Relaxed structures from a DFT study of these cases:
- Hf(NO3)4 adsorbed on amorphous HfO2 with 6.7 OH per nm²
- the reaction Hf(NO3)4 → Hf(NO3)3* + NO3* on amorphous HfO2 with 6.7 OH per nm²
- the reaction O-H* + Hf(NO3)4 → O-Hf(NO3)3* + HNO3 on amorphous HfO2 with 6.7 OH per nm²

They can include metastable forms and reference structures, such as a clean host or a free molecule. Learned potentials proposed many of the starting structures, and made any amorphous part.

A slab (H14Hf29N4O75), relaxed in r2SCAN+rVV10 with the first 49 atoms held:
122
Lattice="11.0452 0 0 -0.3012 10.8186 0 0 0 35" pbc="T T F"
H 3.936 6.808 6
O 4.146 7.474 6.655
H 0.503 1.544 7.021
H 2.618 3.776 7.006
O 1.034 0.885 7.479
O 1.971 3.436 7.627
H 6.892 8.544 7.691
O 1.544 9.102 7.87
O 9.528 8.735 8.066
Hf 3.057 7.979 8.209
H 4.377 10.627 8.22
O 2.018 6.307 8.3
O 4.565 9.685 8.312
O 6.901 8.256 8.61
Hf -0.088 9.996 8.558
O 10.165 4.413 8.75
Hf 2.333 1.742 8.914
O 4.261 1.958 8.916
Hf 1.026 4.792 8.981
H 6.879 6.044 8.958
O 9.872 0.572 9.287
O 6.962 5.309 9.578
O 7.57 2.533 9.751
Hf 8.725 8.243 9.782
O 1.72 0.124 9.932
Hf 5.617 9.168 10.042
O 1.548 3.061 10.13
Hf 8.717 4.309 10.109
O 3.958 7.954 10.117
Hf 5.618 2.347 10.356
O 9.403 6.454 10.39
O 10.53 9.066 10.431
O 5.564 0.263 10.567
Hf 8.797 1.012 10.78
O 7.66 9.826 10.836
O 0.983 5.385 10.872
O 5.046 4.194 10.951
O 6.887 7.56 10.973
O 9.74 2.813 11.216
Hf 6.206 5.764 11.69
O 1.466 8.172 11.661
Hf 0.732 10.249 11.7
Hf -0.152 6.857 11.828
Hf 0.517 3.438 11.92
O 7.726 4.499 11.956
O 4.279 2.08 12.061
O 6.846 1.814 12.203
Hf 3.387 7.977 12.179
O 5.192 9.052 12.168
O 9.955 0.17 12.266
O 0.976 1.48 12.34
O 4.172 6.116 12.322
Hf 5.163 0.305 12.643
O 10.314 5.036 12.626
O 2.8 10.181 12.554
Hf 4.009 4.009 12.746
O 9.409 8.11 12.795
Hf 7.387 8.696 12.756
O 2.08 3.849 13.168
O 6.762 6.864 13.475
O 6.693 10.453 13.511
Hf 7.479 3.122 13.599
O 5.762 4.237 13.571
O 0.459 9.911 13.73
O 0.415 6.872 13.905
Hf 10.791 1.064 13.995
O 3.062 8.117 14.241
O 8.855 1.727 14.275
O -0.076 3.146 14.265
O 4.437 0.176 14.537
Hf 10.23 5.141 14.624
O 8.242 4.752 14.724
H 5.768 4.878 14.81
Hf 10.169 8.606 14.753
Hf 2.261 10.099 14.764
O 7.92 8.745 14.867
O 6.529 1.869 15.039
O 3.23 5.19 14.97
O 1.584 1.222 15.07
Hf 7.92 0.141 15.166
Hf 1.856 3.325 15.17
O 3.894 2.875 15.331
Hf 1.945 6.813 15.344
Hf 7.448 6.667 15.373
O 9.625 10.519 15.38
O 9.483 6.85 15.554
O 5.854 5.308 15.748
O 0.811 5.076 15.8
O 1.021 8.614 15.845
Hf 4.94 1.342 16.112
H 5.187 7.505 16.575
Hf 4.207 4.651 16.714
O 3.165 10.654 16.703
O 6.642 0.108 16.82
O 6.116 7.634 16.817
O 9.47 4.323 17.13
O 3.14 6.517 17.087
O 2.393 3.613 17.254
O 7.899 5.776 17.549
H 6.39 10.265 17.526
H 2.673 10.585 17.527
O 5.147 2.878 17.577
H 1.708 4.126 17.698
N 8.396 4.538 17.667
O 8.234 8.38 17.833
H 3.195 7.005 17.918
H 6.019 2.995 17.98
O 7.757 3.716 18.294
O 5.187 5.497 18.475
Hf 6.588 7.088 18.815
N 9.073 8.214 18.795
O 10.187 8.638 18.781
H 5.48 4.772 19.041
O 4.493 8.002 19.027
N 4.9 9.195 19.239
O 6.186 9.287 19.216
O 4.178 10.131 19.416
O 8.572 7.535 19.762
O 7.1 5.444 20.299
O 6.1 7.214 20.972
N 6.636 6.092 21.312
O 6.69 5.698 22.432

A slab (H14Hf29N4O75), relaxed in r2SCAN+rVV10 with the first 49 atoms held:
122
Lattice="11.0452 0 0 -0.3012 10.8186 0 0 0 35" pbc="T T F"
H 3.936 6.808 6
O 4.146 7.474 6.655
H 0.503 1.544 7.021
H 2.618 3.776 7.006
O 1.034 0.885 7.479
O 1.971 3.436 7.627
H 6.892 8.544 7.691
O 1.544 9.102 7.87
O 9.528 8.735 8.066
Hf 3.057 7.979 8.209
H 4.377 10.627 8.22
O 2.018 6.307 8.3
O 4.565 9.685 8.312
O 6.901 8.256 8.61
Hf -0.088 9.996 8.558
O 10.165 4.413 8.75
Hf 2.333 1.742 8.914
O 4.261 1.958 8.916
Hf 1.026 4.792 8.981
H 6.879 6.044 8.958
O 9.872 0.572 9.287
O 6.962 5.309 9.578
O 7.57 2.533 9.751
Hf 8.725 8.243 9.782
O 1.72 0.124 9.932
Hf 5.617 9.168 10.042
O 1.548 3.061 10.13
Hf 8.717 4.309 10.109
O 3.958 7.954 10.117
Hf 5.618 2.347 10.356
O 9.403 6.454 10.39
O 10.53 9.066 10.431
O 5.564 0.263 10.567
Hf 8.797 1.012 10.78
O 7.66 9.826 10.836
O 0.983 5.385 10.872
O 5.046 4.194 10.951
O 6.887 7.56 10.973
O 9.74 2.813 11.216
Hf 6.206 5.764 11.69
O 1.466 8.172 11.661
Hf 0.732 10.249 11.7
Hf -0.152 6.857 11.828
Hf 0.517 3.438 11.92
O 7.726 4.499 11.956
O 4.279 2.08 12.061
O 6.846 1.814 12.203
Hf 3.387 7.977 12.179
O 5.192 9.052 12.168
O 9.973 0.178 12.245
O 1.001 1.488 12.342
O 4.175 6.122 12.337
Hf 5.158 0.296 12.64
O 10.296 5.043 12.594
O 2.792 10.196 12.559
Hf 4.033 3.971 12.805
Hf 7.401 8.689 12.755
O 9.408 8.104 12.857
O 2.074 3.973 13.151
O 6.765 6.873 13.435
O 6.721 10.455 13.491
Hf 7.48 3.139 13.575
O 5.802 4.319 13.595
O 0.442 9.906 13.74
O 0.414 6.858 13.926
Hf 10.779 1.072 13.976
O -0.057 3.154 14.199
O 3.014 8.12 14.242
O 8.851 1.761 14.272
O 4.483 0.072 14.549
Hf 10.289 5.137 14.581
O 8.305 4.737 14.748
H 5.735 5.017 14.822
Hf 10.172 8.633 14.847
Hf 2.256 10.095 14.761
O 3.886 2.827 14.93
O 7.874 8.707 14.935
O 6.519 1.886 15
O 1.549 1.232 15.073
Hf 1.885 3.319 15.119
O 3.253 5.259 15.057
Hf 7.876 0.178 15.154
Hf 7.526 6.609 15.298
O 9.576 10.551 15.327
Hf 1.935 6.814 15.378
O 9.535 6.804 15.628
O 0.813 5.01 15.809
O 5.851 5.47 15.755
O 1.021 8.65 15.866
Hf 4.858 1.445 15.997
O 3.084 10.813 16.703
O 6.539 0.128 16.777
Hf 4.232 4.857 16.825
O 2.578 3.507 17.156
O 3.033 6.599 17.16
H 2.741 0.132 17.405
O 5.18 3.007 17.423
O 7.344 6.942 17.378
O 9.598 8.716 17.395
H 6.145 10.217 17.399
O 9.214 4.926 17.673
H 6.065 3.046 17.817
H 1.924 3.885 17.761
H 6.49 6.597 17.785
H 3.068 7.037 18.014
O 7.938 3.218 18.137
O 0.089 6.625 18.112
O -0.133 10.331 18.101
N 10.306 9.329 18.31
N 8.303 4.35 18.357
O 5.156 5.769 18.405
Hf 8.977 6.996 18.674
H 5.591 5.248 19.087
N 0.32 5.864 19.117
O 7.81 5.081 19.275
O 1.345 5.252 19.263
O 7.583 8.685 19.317
O 10.263 8.724 19.429
O 10.393 5.805 19.943
N 7.598 8.323 20.547
O 8.318 7.258 20.729
O 7.023 8.882 21.423

A slab (H14Hf29N4O75), relaxed in r2SCAN+rVV10 with the first 49 atoms held:
122
Lattice="11.0452 0 0 -0.3012 10.8186 0 0 0 35" pbc="T T F"
H 3.936 6.808 6
O 4.146 7.474 6.655
H 0.503 1.544 7.021
H 2.618 3.776 7.006
O 1.034 0.885 7.479
O 1.971 3.436 7.627
H 6.892 8.544 7.691
O 1.544 9.102 7.87
O 9.528 8.735 8.066
Hf 3.057 7.979 8.209
H 4.377 10.627 8.22
O 2.018 6.307 8.3
O 4.565 9.685 8.312
O 6.901 8.256 8.61
Hf -0.088 9.996 8.558
O 10.165 4.413 8.75
Hf 2.333 1.742 8.914
O 4.261 1.958 8.916
Hf 1.026 4.792 8.981
H 6.879 6.044 8.958
O 9.872 0.572 9.287
O 6.962 5.309 9.578
O 7.57 2.533 9.751
Hf 8.725 8.243 9.782
O 1.72 0.124 9.932
Hf 5.617 9.168 10.042
O 1.548 3.061 10.13
Hf 8.717 4.309 10.109
O 3.958 7.954 10.117
Hf 5.618 2.347 10.356
O 9.403 6.454 10.39
O 10.53 9.066 10.431
O 5.564 0.263 10.567
Hf 8.797 1.012 10.78
O 7.66 9.826 10.836
O 0.983 5.385 10.872
O 5.046 4.194 10.951
O 6.887 7.56 10.973
O 9.74 2.813 11.216
Hf 6.206 5.764 11.69
O 1.466 8.172 11.661
Hf 0.732 10.249 11.7
Hf -0.152 6.857 11.828
Hf 0.517 3.438 11.92
O 7.726 4.499 11.956
O 4.279 2.08 12.061
O 6.846 1.814 12.203
Hf 3.387 7.977 12.179
O 5.192 9.052 12.168
O 9.999 0.171 12.22
O 1.012 1.495 12.345
O 4.171 6.122 12.329
Hf 5.168 0.296 12.642
O 10.321 5.049 12.626
O 2.792 10.194 12.55
Hf 4.029 3.969 12.803
Hf 7.396 8.699 12.771
O 9.397 8.087 12.886
O 2.069 3.99 13.146
O 6.73 6.896 13.427
Hf 7.485 3.14 13.559
O 5.804 4.334 13.581
O 6.725 10.446 13.565
O 0.445 9.895 13.737
Hf 10.785 1.073 13.963
O 0.366 6.877 13.98
O 8.852 1.75 14.191
O -0.051 3.155 14.215
O 3.02 8.122 14.233
O 4.465 0.105 14.528
Hf 10.31 5.107 14.628
O 8.302 4.784 14.683
H 5.72 5.022 14.766
Hf 2.259 10.103 14.752
O 3.887 2.83 14.87
Hf 10.186 8.63 14.864
O 6.546 1.925 15.023
O 3.285 5.273 15.047
O 7.909 8.661 14.975
O 1.554 1.23 15.071
Hf 1.907 3.315 15.105
Hf 7.9 0.237 15.214
Hf 7.512 6.594 15.272
O 9.59 10.548 15.281
Hf 1.96 6.821 15.387
O 5.839 5.495 15.706
O 0.883 5.024 15.786
O 9.566 6.768 15.83
O 1.044 8.67 15.873
Hf 4.852 1.465 15.982
O 3.394 0.009 16.698
O 6.405 0.097 16.701
Hf 4.263 4.897 16.816
O 9.082 2.51 16.895
O 9.548 4.61 17.139
O 2.591 3.538 17.154
O 3.095 6.627 17.157
H 5.977 10.204 17.333
H 2.763 0.13 17.413
O 5.186 3.033 17.37
N 8.789 3.571 17.42
O 7.415 6.723 17.36
O 9.66 8.689 17.367
H 1.863 3.918 17.662
H 6.054 3.142 17.794
H 6.597 6.323 17.848
O 8.503 10.483 17.884
O 0.48 6.649 17.955
H 2.895 7.082 17.988
Hf 9.3 6.616 18.115
N 8.795 9.334 18.105
O 7.838 3.756 18.178
O 5.332 5.68 18.374
N 0.685 7.379 19
O 8.306 8.632 19.014
H 5.068 6.165 19.157
O 1.793 7.729 19.334
O 10.682 7.69 19.627
O 9.994 5.122 19.663
O 8.14 6.153 19.923
N 8.959 5.28 20.409
O 8.77 4.691 21.424

A slab (H14Hf29N4O75), relaxed in r2SCAN+rVV10 with the first 49 atoms held:
122
Lattice="11.0452 0 0 -0.3012 10.8186 0 0 0 35" pbc="T T F"
H 3.936 6.808 6
O 4.146 7.474 6.655
H 0.503 1.544 7.021
H 2.618 3.776 7.006
O 1.034 0.885 7.479
O 1.971 3.436 7.627
H 6.892 8.544 7.691
O 1.544 9.102 7.87
O 9.528 8.735 8.066
Hf 3.057 7.979 8.209
H 4.377 10.627 8.22
O 2.018 6.307 8.3
O 4.565 9.685 8.312
O 6.901 8.256 8.61
Hf -0.088 9.996 8.558
O 10.165 4.413 8.75
Hf 2.333 1.742 8.914
O 4.261 1.958 8.916
Hf 1.026 4.792 8.981
H 6.879 6.044 8.958
O 9.872 0.572 9.287
O 6.962 5.309 9.578
O 7.57 2.533 9.751
Hf 8.725 8.243 9.782
O 1.72 0.124 9.932
Hf 5.617 9.168 10.042
O 1.548 3.061 10.13
Hf 8.717 4.309 10.109
O 3.958 7.954 10.117
Hf 5.618 2.347 10.356
O 9.403 6.454 10.39
O 10.53 9.066 10.431
O 5.564 0.263 10.567
Hf 8.797 1.012 10.78
O 7.66 9.826 10.836
O 0.983 5.385 10.872
O 5.046 4.194 10.951
O 6.887 7.56 10.973
O 9.74 2.813 11.216
Hf 6.206 5.764 11.69
O 1.466 8.172 11.661
Hf 0.732 10.249 11.7
Hf -0.152 6.857 11.828
Hf 0.517 3.438 11.92
O 7.726 4.499 11.956
O 4.279 2.08 12.061
O 6.846 1.814 12.203
Hf 3.387 7.977 12.179
O 5.192 9.052 12.168
O 9.96 0.172 12.253
O 0.985 1.477 12.333
O 4.17 6.117 12.326
Hf 5.157 0.3 12.644
O 10.287 5.035 12.58
O 2.799 10.185 12.554
Hf 4.02 4.005 12.762
O 9.402 8.107 12.834
Hf 7.387 8.68 12.76
O 2.085 3.876 13.162
O 6.769 6.855 13.444
O 6.705 10.445 13.504
Hf 7.462 3.123 13.599
O 5.769 4.273 13.596
O 0.45 9.901 13.732
O 0.421 6.848 13.893
Hf 10.779 1.065 13.977
O -0.072 3.147 14.206
O 3.027 8.119 14.244
O 8.847 1.743 14.278
O 4.441 0.142 14.543
Hf 10.263 5.132 14.563
O 8.286 4.716 14.795
H 5.692 5.05 14.812
Hf 10.17 8.611 14.799
Hf 2.252 10.091 14.762
O 7.866 8.702 14.939
O 6.518 1.864 15.027
O 3.219 5.214 14.993
O 1.562 1.224 15.063
Hf 7.891 0.152 15.162
Hf 1.866 3.315 15.16
O 3.896 2.877 15.264
Hf 7.512 6.613 15.343
O 9.592 10.522 15.334
Hf 1.936 6.793 15.357
O 9.523 6.809 15.571
O 5.797 5.487 15.737
O 0.781 5.033 15.789
O 0.991 8.607 15.852
Hf 4.909 1.358 16.093
O 3.102 10.712 16.71
O 6.572 0.065 16.785
Hf 4.199 4.713 16.772
O 2.403 3.6 17.235
O 2.944 6.456 17.172
O 7.29 6.862 17.419
H 6.242 10.156 17.43
O 5.123 2.897 17.547
H 2.502 10.742 17.463
H 1.702 4.106 17.665
O 9.406 8.851 17.719
H 6.452 6.387 17.763
O 9.736 3.859 18.029
H 3.144 6.977 17.953
H 5.804 2.995 18.218
O 5.187 5.62 18.32
O 9.973 6.015 18.3
O 0.193 9.926 18.273
N 9.33 4.907 18.455
N 10.442 9.069 18.492
O 6.795 8.984 18.787
O 8.233 5.048 19.079
Hf 8.426 7.391 19.083
H 5.322 5.425 19.249
O 10.476 8.283 19.489
N 7.183 9.731 19.768
O 6.647 10.756 20.065
O 8.206 9.252 20.366
O 6.844 6.824 20.52
O 8.905 6.674 21.117
N 7.68 6.478 21.454
O 7.338 6.03 22.499

A slab (H14Hf29N4O75), relaxed in r2SCAN+rVV10 with the first 49 atoms held:
122
Lattice="11.0452 0 0 -0.3012 10.8186 0 0 0 35" pbc="T T F"
H 3.936 6.808 6
O 4.146 7.474 6.655
H 0.503 1.544 7.021
H 2.618 3.776 7.006
O 1.034 0.885 7.479
O 1.971 3.436 7.627
H 6.892 8.544 7.691
O 1.544 9.102 7.87
O 9.528 8.735 8.066
Hf 3.057 7.979 8.209
H 4.377 10.627 8.22
O 2.018 6.307 8.3
O 4.565 9.685 8.312
O 6.901 8.256 8.61
Hf -0.088 9.996 8.558
O 10.165 4.413 8.75
Hf 2.333 1.742 8.914
O 4.261 1.958 8.916
Hf 1.026 4.792 8.981
H 6.879 6.044 8.958
O 9.872 0.572 9.287
O 6.962 5.309 9.578
O 7.57 2.533 9.751
Hf 8.725 8.243 9.782
O 1.72 0.124 9.932
Hf 5.617 9.168 10.042
O 1.548 3.061 10.13
Hf 8.717 4.309 10.109
O 3.958 7.954 10.117
Hf 5.618 2.347 10.356
O 9.403 6.454 10.39
O 10.53 9.066 10.431
O 5.564 0.263 10.567
Hf 8.797 1.012 10.78
O 7.66 9.826 10.836
O 0.983 5.385 10.872
O 5.046 4.194 10.951
O 6.887 7.56 10.973
O 9.74 2.813 11.216
Hf 6.206 5.764 11.69
O 1.466 8.172 11.661
Hf 0.732 10.249 11.7
Hf -0.152 6.857 11.828
Hf 0.517 3.438 11.92
O 7.726 4.499 11.956
O 4.279 2.08 12.061
O 6.846 1.814 12.203
Hf 3.387 7.977 12.179
O 5.192 9.052 12.168
O 9.961 0.17 12.262
O 0.98 1.481 12.34
O 4.171 6.116 12.32
Hf 5.161 0.303 12.641
O 10.32 5.039 12.629
O 2.803 10.185 12.555
Hf 4.01 4.008 12.746
O 9.407 8.11 12.806
Hf 7.385 8.691 12.758
O 2.081 3.856 13.166
O 6.761 6.866 13.462
O 6.699 10.454 13.506
Hf 7.482 3.128 13.59
O 5.765 4.245 13.567
O 0.461 9.912 13.73
O 0.414 6.874 13.918
Hf 10.798 1.066 13.993
O 3.043 8.119 14.242
O 8.863 1.735 14.261
O -0.069 3.147 14.262
O 4.452 0.164 14.542
Hf 10.239 5.14 14.632
O 8.249 4.755 14.692
H 5.753 4.907 14.789
Hf 10.175 8.602 14.758
Hf 2.265 10.097 14.764
O 7.902 8.741 14.892
O 6.538 1.87 15.038
O 3.223 5.208 14.972
O 1.587 1.226 15.068
Hf 7.921 0.159 15.153
Hf 1.859 3.329 15.169
O 3.905 2.886 15.294
Hf 7.461 6.635 15.362
Hf 1.947 6.817 15.375
O 9.619 10.52 15.377
O 9.492 6.851 15.577
O 5.842 5.339 15.727
O 0.812 5.07 15.811
O 1.016 8.629 15.854
Hf 4.932 1.365 16.099
Hf 4.216 4.683 16.705
O 3.157 10.686 16.705
O 6.626 0.048 16.8
H 6.284 8.557 16.792
O 6.381 7.609 16.946
O 9.414 4.189 17.056
O 2.416 3.596 17.243
O 3.062 6.462 17.154
O 7.872 5.681 17.457
H 2.646 10.643 17.519
O 5.157 2.888 17.559
H 1.737 4.116 17.689
N 8.399 4.482 17.675
H 6.41 10.46 17.679
H 5.978 3.052 18.044
H 3.23 6.976 17.952
O 5.265 5.467 18.43
O 7.845 3.76 18.485
O 8.588 8.104 18.55
Hf 6.705 6.97 18.95
O 6.234 9.233 19.021
H 5.12 4.926 19.215
N 9.374 7.305 19.191
O 10.56 7.428 19.213
N 4.984 9.085 19.288
O 4.647 7.853 19.387
O 4.226 10.001 19.41
O 8.739 6.36 19.784
O 6.31 5.707 20.751
O 6.859 7.754 21.039
N 6.574 6.637 21.61
O 6.55 6.476 22.786

A slab (H14Hf29N4O75), relaxed in r2SCAN+rVV10 with the first 49 atoms held:
122
Lattice="11.0452 0 0 -0.3012 10.8186 0 0 0 35" pbc="T T F"
H 3.936 6.808 6
O 4.146 7.474 6.655
H 0.503 1.544 7.021
H 2.618 3.776 7.006
O 1.034 0.885 7.479
O 1.971 3.436 7.627
H 6.892 8.544 7.691
O 1.544 9.102 7.87
O 9.528 8.735 8.066
Hf 3.057 7.979 8.209
H 4.377 10.627 8.22
O 2.018 6.307 8.3
O 4.565 9.685 8.312
O 6.901 8.256 8.61
Hf -0.088 9.996 8.558
O 10.165 4.413 8.75
Hf 2.333 1.742 8.914
O 4.261 1.958 8.916
Hf 1.026 4.792 8.981
H 6.879 6.044 8.958
O 9.872 0.572 9.287
O 6.962 5.309 9.578
O 7.57 2.533 9.751
Hf 8.725 8.243 9.782
O 1.72 0.124 9.932
Hf 5.617 9.168 10.042
O 1.548 3.061 10.13
Hf 8.717 4.309 10.109
O 3.958 7.954 10.117
Hf 5.618 2.347 10.356
O 9.403 6.454 10.39
O 10.53 9.066 10.431
O 5.564 0.263 10.567
Hf 8.797 1.012 10.78
O 7.66 9.826 10.836
O 0.983 5.385 10.872
O 5.046 4.194 10.951
O 6.887 7.56 10.973
O 9.74 2.813 11.216
Hf 6.206 5.764 11.69
O 1.466 8.172 11.661
Hf 0.732 10.249 11.7
Hf -0.152 6.857 11.828
Hf 0.517 3.438 11.92
O 7.726 4.499 11.956
O 4.279 2.08 12.061
O 6.846 1.814 12.203
Hf 3.387 7.977 12.179
O 5.192 9.052 12.168
O 9.967 0.186 12.247
O 1.001 1.491 12.348
O 4.181 6.129 12.342
O 2.788 10.191 12.55
Hf 5.164 0.301 12.639
O 10.298 5.048 12.606
Hf 4.032 3.962 12.813
Hf 7.392 8.694 12.763
O 9.403 8.108 12.868
O 2.064 4.01 13.14
O 6.78 6.875 13.434
O 6.72 10.456 13.527
Hf 7.473 3.142 13.58
O 5.807 4.342 13.598
O 0.438 9.907 13.729
O 0.411 6.86 13.935
Hf 10.766 1.07 13.978
O -0.058 3.153 14.195
O 3.016 8.119 14.243
O 8.839 1.761 14.311
O 4.458 0.098 14.529
Hf 10.299 5.131 14.597
O 8.307 4.749 14.746
Hf 2.249 10.094 14.746
O 3.87 2.813 14.773
H 5.72 5.066 14.802
Hf 10.174 8.63 14.834
O 6.507 1.908 15.016
O 7.861 8.695 14.967
O 1.537 1.231 15.077
Hf 1.888 3.315 15.087
O 3.263 5.259 15.075
Hf 7.859 0.18 15.203
Hf 7.539 6.614 15.304
O 9.574 10.531 15.308
Hf 1.939 6.82 15.387
O 5.835 5.531 15.738
O 9.558 6.803 15.66
O 0.85 5.004 15.803
O 1.02 8.673 15.854
Hf 4.791 1.489 15.959
O 6.362 0.113 16.696
O 3.078 10.814 16.691
Hf 4.251 4.915 16.838
O 2.735 3.375 17.093
O 3.055 6.619 17.166
O 5.299 3.086 17.332
H 5.893 10.21 17.309
H 2.746 0.089 17.409
O 9.581 4.771 17.43
O 7.458 6.788 17.428
H 6.247 3.19 17.474
O 9.476 8.631 17.483
H 2.09 3.378 17.811
H 6.603 6.456 17.844
O 0.304 6.877 17.939
O 8.383 10.474 17.949
H 2.958 7.129 17.981
O -0.067 3.227 18.087
N 8.673 9.331 18.212
N 10.374 4.247 18.299
O 5.2 5.758 18.436
Hf 9.185 6.67 18.577
N 0.634 7.612 18.941
H 5.635 5.159 19.052
O 1.739 8.061 19.101
O 8.214 8.697 19.2
O 10.462 4.915 19.375
O 7.778 5.085 19.445
O 10.723 7.818 19.753
N 7.897 5.53 20.648
O 8.665 6.564 20.703
O 7.358 5.052 21.593

A slab (H14Hf28O63), relaxed in r2SCAN+rVV10 with the first 49 atoms held:
105
Lattice="11.0452 0 0 -0.3012 10.8186 0 0 0 35" pbc="T T F"
H 3.936 6.808 6
O 4.147 7.473 6.655
H 0.503 1.544 7.021
H 2.618 3.776 7.005
O 1.034 0.885 7.479
O 1.971 3.436 7.627
H 6.892 8.544 7.691
O 1.544 9.102 7.869
O 9.528 8.735 8.066
Hf 3.057 7.979 8.209
H 4.377 10.627 8.22
O 2.018 6.307 8.3
O 4.565 9.685 8.311
O 6.901 8.257 8.61
Hf -0.088 9.996 8.559
O 10.165 4.413 8.75
Hf 2.333 1.742 8.914
O 4.261 1.958 8.916
Hf 1.026 4.792 8.981
H 6.879 6.044 8.958
O 9.872 0.572 9.287
O 6.962 5.309 9.578
O 7.571 2.533 9.751
Hf 8.725 8.243 9.782
O 1.72 0.124 9.932
Hf 5.617 9.168 10.042
O 1.548 3.061 10.13
Hf 8.717 4.309 10.109
O 3.958 7.954 10.117
Hf 5.618 2.347 10.356
O 9.403 6.454 10.389
O 10.53 9.066 10.431
O 5.564 0.263 10.567
Hf 8.797 1.012 10.78
O 7.66 9.826 10.836
O 0.983 5.385 10.872
O 5.046 4.194 10.951
O 6.887 7.56 10.973
O 9.74 2.813 11.216
Hf 6.206 5.764 11.69
O 1.466 8.172 11.661
Hf 0.733 10.249 11.7
Hf -0.152 6.857 11.828
Hf 0.517 3.438 11.92
O 7.726 4.499 11.956
O 4.279 2.079 12.061
O 6.846 1.814 12.203
Hf 3.387 7.977 12.179
O 5.192 9.052 12.168
O 9.977 0.18 12.256
O 1.005 1.496 12.357
O 4.181 6.123 12.353
Hf 5.161 0.297 12.627
O 10.288 5.045 12.596
O 2.787 10.188 12.553
Hf 7.381 8.697 12.746
Hf 4.044 3.949 12.822
O 9.404 8.108 12.79
O 2.075 4.011 13.159
O 6.747 6.893 13.475
O 6.705 10.47 13.476
Hf 7.494 3.155 13.587
O 5.808 4.306 13.615
O 0.448 9.918 13.734
O 0.377 6.893 13.917
Hf 10.79 1.075 13.997
O -0.058 3.164 14.209
O 2.998 8.111 14.241
O 8.862 1.743 14.266
O 4.474 0.046 14.533
Hf 10.232 5.162 14.581
Hf 10.14 8.613 14.746
O 8.289 4.709 14.824
O 7.935 8.773 14.842
Hf 2.248 10.08 14.757
O 3.871 2.78 14.855
O 6.552 1.906 15.039
H 5.783 4.873 14.989
Hf 7.902 0.15 15.137
O 1.547 1.245 15.107
Hf 1.872 3.346 15.121
O 3.221 5.234 15.169
Hf 7.436 6.695 15.382
Hf 1.896 6.823 15.373
O 9.616 10.533 15.393
O 9.471 6.852 15.618
O 0.765 5.055 15.797
Hf 4.873 1.427 15.934
O 5.879 5.325 15.904
O 0.99 8.642 15.869
O 6.513 0.003 16.694
O 3.092 10.781 16.697
Hf 4.18 4.891 16.938
O 6.717 7.64 16.995
H 6.074 9.92 17.026
O 2.494 3.554 17.185
O 2.933 6.648 17.208
H 2.76 0.025 17.417
O 4.998 2.911 17.483
H 6.234 7.105 17.639
H 2.68 2.808 17.761
H 2.912 7.211 17.983
H 5.753 2.99 18.072
O 4.967 5.52 18.648
H 4.818 6.144 19.356

A slab (H13Hf29N3O72), relaxed in r2SCAN+rVV10 with the first 49 atoms held:
117
Lattice="11.0452 0 0 -0.3012 10.8186 0 0 0 35" pbc="T T F"
H 3.936 6.808 6
O 4.147 7.473 6.655
H 0.503 1.544 7.021
H 2.618 3.776 7.005
O 1.034 0.885 7.479
O 1.971 3.436 7.627
H 6.892 8.544 7.691
O 1.544 9.102 7.869
O 9.528 8.735 8.066
Hf 3.057 7.979 8.209
H 4.377 10.627 8.22
O 2.018 6.307 8.3
O 4.565 9.685 8.311
O 6.901 8.257 8.61
Hf -0.088 9.996 8.559
O 10.165 4.413 8.75
Hf 2.333 1.742 8.914
O 4.261 1.958 8.916
Hf 1.026 4.792 8.981
H 6.879 6.044 8.958
O 9.872 0.572 9.287
O 6.962 5.309 9.578
O 7.571 2.533 9.751
Hf 8.725 8.243 9.782
O 1.72 0.124 9.932
Hf 5.617 9.168 10.042
O 1.548 3.061 10.13
Hf 8.717 4.309 10.109
O 3.958 7.954 10.117
Hf 5.618 2.347 10.356
O 9.403 6.454 10.389
O 10.53 9.066 10.431
O 5.564 0.263 10.567
Hf 8.797 1.012 10.78
O 7.66 9.826 10.836
O 0.983 5.385 10.872
O 5.046 4.194 10.951
O 6.887 7.56 10.973
O 9.74 2.813 11.216
Hf 6.206 5.764 11.69
O 1.466 8.172 11.661
Hf 0.733 10.249 11.7
Hf -0.152 6.857 11.828
Hf 0.517 3.438 11.92
O 7.726 4.499 11.956
O 4.279 2.079 12.061
O 6.846 1.814 12.203
Hf 3.387 7.977 12.179
O 5.192 9.052 12.168
O 9.959 0.171 12.261
O 0.985 1.49 12.334
O 4.171 6.122 12.342
O 2.789 10.188 12.543
Hf 5.157 0.299 12.63
O 10.276 5.049 12.593
Hf 7.387 8.706 12.744
Hf 4.03 3.963 12.812
O 9.423 8.098 12.796
O 2.072 3.98 13.206
O 6.751 6.901 13.477
O 6.692 10.469 13.483
Hf 7.474 3.142 13.592
O 5.795 4.303 13.593
O 0.441 9.906 13.723
O 0.413 6.832 13.931
Hf 10.767 1.067 13.981
O -0.063 3.164 14.19
O 8.851 1.739 14.253
O 3.015 8.138 14.25
O 4.451 0.117 14.525
Hf 10.188 5.117 14.571
O 8.28 4.697 14.784
Hf 10.136 8.625 14.753
O 7.953 8.793 14.823
Hf 2.25 10.108 14.754
O 1.594 1.21 15.012
O 3.885 2.846 14.96
H 5.833 4.865 14.955
Hf 7.894 0.153 15.143
O 6.547 1.902 15.053
O 3.249 5.376 15.143
Hf 1.875 3.237 15.162
Hf 1.886 6.871 15.338
Hf 7.391 6.737 15.392
O 9.616 10.539 15.378
O 9.453 6.844 15.575
O 0.695 5.035 15.921
O 5.921 5.302 15.873
O 0.998 8.663 15.86
Hf 4.889 1.408 16.007
O 3.081 10.787 16.691
O 6.182 10.78 16.671
O 6.453 7.813 16.787
Hf 4.187 4.812 16.859
H 6.057 9.848 16.944
O 0.095 2.68 16.981
O 2.503 3.624 17.143
H 2.773 0.023 17.435
O 2.38 6.279 17.403
O 5.097 2.947 17.48
H 5.993 7.321 17.487
O 0.444 0.725 17.917
O 9.741 4.755 17.926
N 0.454 1.919 17.978
H 5.911 3.068 17.98
Hf 0.921 4.619 17.991
H 2.6 6.888 18.116
N 9.694 6.02 18.187
O 10.847 6.57 18.241
O 8.664 6.611 18.331
O 4.909 5.873 18.364
O 0.814 2.582 18.996
H 4.615 5.92 19.276
O 2.277 4.993 19.702
O 0.202 4.807 20.204
N 1.375 4.974 20.652
O 1.659 5.11 21.801
